Relaxed surfaces of MgZn3O4 (Cm)

Miller indices refer to the conventional cell with roughly a = 11.8 Å, b = 3.3 Å, c = 5.6 Å, beta = 118.4°. A slab's termination, or an adsorbate's site, needn't be the most stable one. Unless it was free, the lattice is the bulk crystal's, which may come from another functional.

A (11-1) slab (4 Mg, 16 O and 12 Zn atoms), relaxed in r2SCAN with the first 16 atoms held:
32
Lattice="6.1117 0 0 2.6746 5.496 0 0 0 23.7073" pbc="T T F"
Zn 3.017 0.02 9.972
O 5.741 1.717 9.976
Zn 7.428 2.753 9.985
O 4.023 4.453 9.982
Zn 6.084 0.024 10.913
O 2.712 1.724 10.92
Mg 4.387 2.766 10.923
O 7.074 4.459 10.917
O 0.484 0.339 12.794
Zn 2.153 1.402 12.784
O 4.877 3.099 12.788
Zn 6.564 4.134 12.798
O 3.535 0.345 13.729
Zn 5.22 1.406 13.725
O 1.847 3.106 13.732
Mg 3.523 4.147 13.735
O 0.51 0.351 7.2
O 4.903 3.078 7.218
Zn 2.059 1.303 7.449
Zn 6.434 4.06 7.462
Mg 5.259 1.39 8.044
Zn 3.543 4.158 8.003
O 3.599 0.364 8.087
O 1.862 3.102 8.085
O 5.708 1.787 15.635
O 4.055 4.407 15.627
Zn 7.379 2.875 15.666
Zn 5.77 5.43 15.683
Zn 4.057 2.577 16.203
Mg 0.062 0.082 16.401
O 2.499 1.604 16.507
O 7.252 4.577 16.505

A (010) slab (7 Mg, 28 O and 21 Zn atoms), relaxed in r2SCAN:
56
Lattice="5.6085 0 0 -0.001 10.3636 0 0 0 24.0711" pbc="T T F"
O 3.719 0.626 7.17
O 0.013 3.164 7.16
O 3.718 5.811 7.185
O 0.024 8.464 7.156
Mg 5.505 10.339 7.236
Zn 3.89 2.457 7.447
Zn 5.393 5.01 7.389
Zn 3.981 7.645 7.388
Mg 2.747 5.218 8.748
Zn 0.929 7.787 8.723
Zn 2.783 10.348 8.737
O 0.913 0.606 8.766
Zn 0.955 2.577 8.766
O 2.793 3.252 8.81
O 0.887 5.8 8.781
O 2.809 8.367 8.779
Mg 5.606 0.011 10.405
O 3.723 0.601 10.404
Zn 3.713 2.576 10.442
O 5.594 3.196 10.404
Zn 5.555 5.192 10.423
O 3.683 5.789 10.401
Zn 3.745 7.77 10.425
O 0.002 8.401 10.399
Zn 2.783 0.004 12.036
O 0.908 0.609 12.036
Zn 0.918 2.587 12.036
O 2.78 3.233 12.036
Mg 2.776 5.206 12.036
O 0.9 5.789 12.036
Zn 0.901 7.773 12.036
O 2.789 8.377 12.036
Zn 3.713 2.576 13.629
Zn 5.555 5.192 13.648
Zn 3.745 7.77 13.646
Mg 5.606 0.011 13.666
O 3.723 0.601 13.667
O 5.594 3.196 13.668
O 3.683 5.789 13.67
O 0.002 8.401 13.672
O 0.913 0.606 15.305
Zn 0.955 2.577 15.306
O 2.793 3.252 15.261
Mg 2.747 5.218 15.323
O 0.887 5.8 15.29
Zn 0.929 7.787 15.348
O 2.809 8.367 15.292
Zn 2.783 10.348 15.334
Zn 3.89 2.457 16.624
Zn 5.393 5.01 16.682
Zn 3.981 7.645 16.683
Mg 5.505 10.339 16.835
O 3.719 0.626 16.901
O 0.013 3.164 16.911
O 3.718 5.811 16.886
O 0.024 8.464 16.915

A (10-1) slab (4 Mg, 16 O and 12 Zn atoms), relaxed in r2SCAN with the first 16 atoms held:
32
Lattice="3.2504 0 0 0 10.3636 0 0 0 23.6874" pbc="T T F"
Zn 1.625 0.011 9.964
O 1.625 2.002 9.972
Mg 1.625 5.177 9.984
O 1.625 7.15 9.978
Zn 0 2.606 10.919
O 0 4.585 10.9
Zn 0 7.795 10.893
O 0 9.773 10.912
O 0 1.969 12.782
Zn 0 5.193 12.769
O 0 7.184 12.776
Mg 0 10.359 12.789
Zn 1.625 2.614 13.697
O 1.625 4.592 13.716
Zn 1.625 7.788 13.723
O 1.625 9.768 13.704
O 0 1.971 7.206
O 0 7.218 7.173
Mg 0 0.112 7.388
Zn 0 5.379 7.42
Zn 1.625 2.591 7.993
O 1.625 4.598 8.071
Zn 1.625 7.772 8.055
O 1.625 9.754 8.068
O 1.625 1.959 15.597
O 1.625 7.135 15.614
Mg 1.625 5.172 15.661
Zn 1.625 10.349 15.661
Zn 0 2.752 16.231
Zn 0 7.951 16.226
O 0 4.57 16.446
O 0 9.77 16.496

A (31-3) slab (7 Mg, 28 O and 21 Zn atoms), relaxed in r2SCAN with the first 24 atoms held:
56
Lattice="7.6474 0 0 -0.6255 7.6222 0 0 0 24.0663" pbc="T T F"
Mg 7.635 0.017 10.424
Zn 3.108 0.638 10.424
O 2.135 2.357 10.413
O 5.272 2.992 10.418
Zn 3.481 3.824 10.407
Zn 6.605 4.453 10.401
O 5.67 6.191 10.418
O 1.135 6.811 10.407
O 4.223 0.477 12.039
O 7.335 1.098 12.028
Mg 5.563 1.926 12.045
Zn 1.036 2.547 12.045
O 0.062 4.266 12.034
O 3.199 4.901 12.038
Zn 1.408 5.733 12.027
Zn 4.532 6.362 12.022
Zn 7.609 0.02 13.648
Zn 3.086 0.649 13.642
O 5.263 3.007 13.648
O 2.151 2.386 13.659
Mg 3.49 3.835 13.665
Zn 6.611 4.456 13.665
O 5.638 6.175 13.654
O 1.127 6.81 13.659
O 2.174 2.439 7.177
O 5.308 3.011 7.175
O 5.636 6.172 7.162
O 1.163 6.819 7.209
Mg 3.555 3.713 7.278
Zn 2.846 0.721 7.408
Zn 6.424 4.474 7.426
Zn 7.034 7.397 7.376
Zn 5.564 1.912 8.733
Zn 1.032 2.56 8.732
O 4.209 0.461 8.785
O 7.354 1.084 8.784
O 0.114 4.299 8.801
O 3.23 4.905 8.769
Mg 1.466 5.727 8.786
Zn 4.551 6.375 8.773
O 4.208 0.479 15.276
O 7.343 1.108 15.291
Zn 5.566 1.928 15.29
Zn 1.013 2.58 15.295
O 0.084 4.305 15.284
O 3.206 4.91 15.289
Mg 1.428 5.742 15.335
Zn 4.54 6.381 15.334
Zn 2.862 0.692 16.652
Zn 3.545 3.593 16.676
Zn 6.371 4.537 16.652
Mg 7.002 7.56 16.814
O 2.117 2.405 16.901
O 5.317 3.006 16.895
O 5.66 6.242 16.898
O 1.108 6.864 16.864
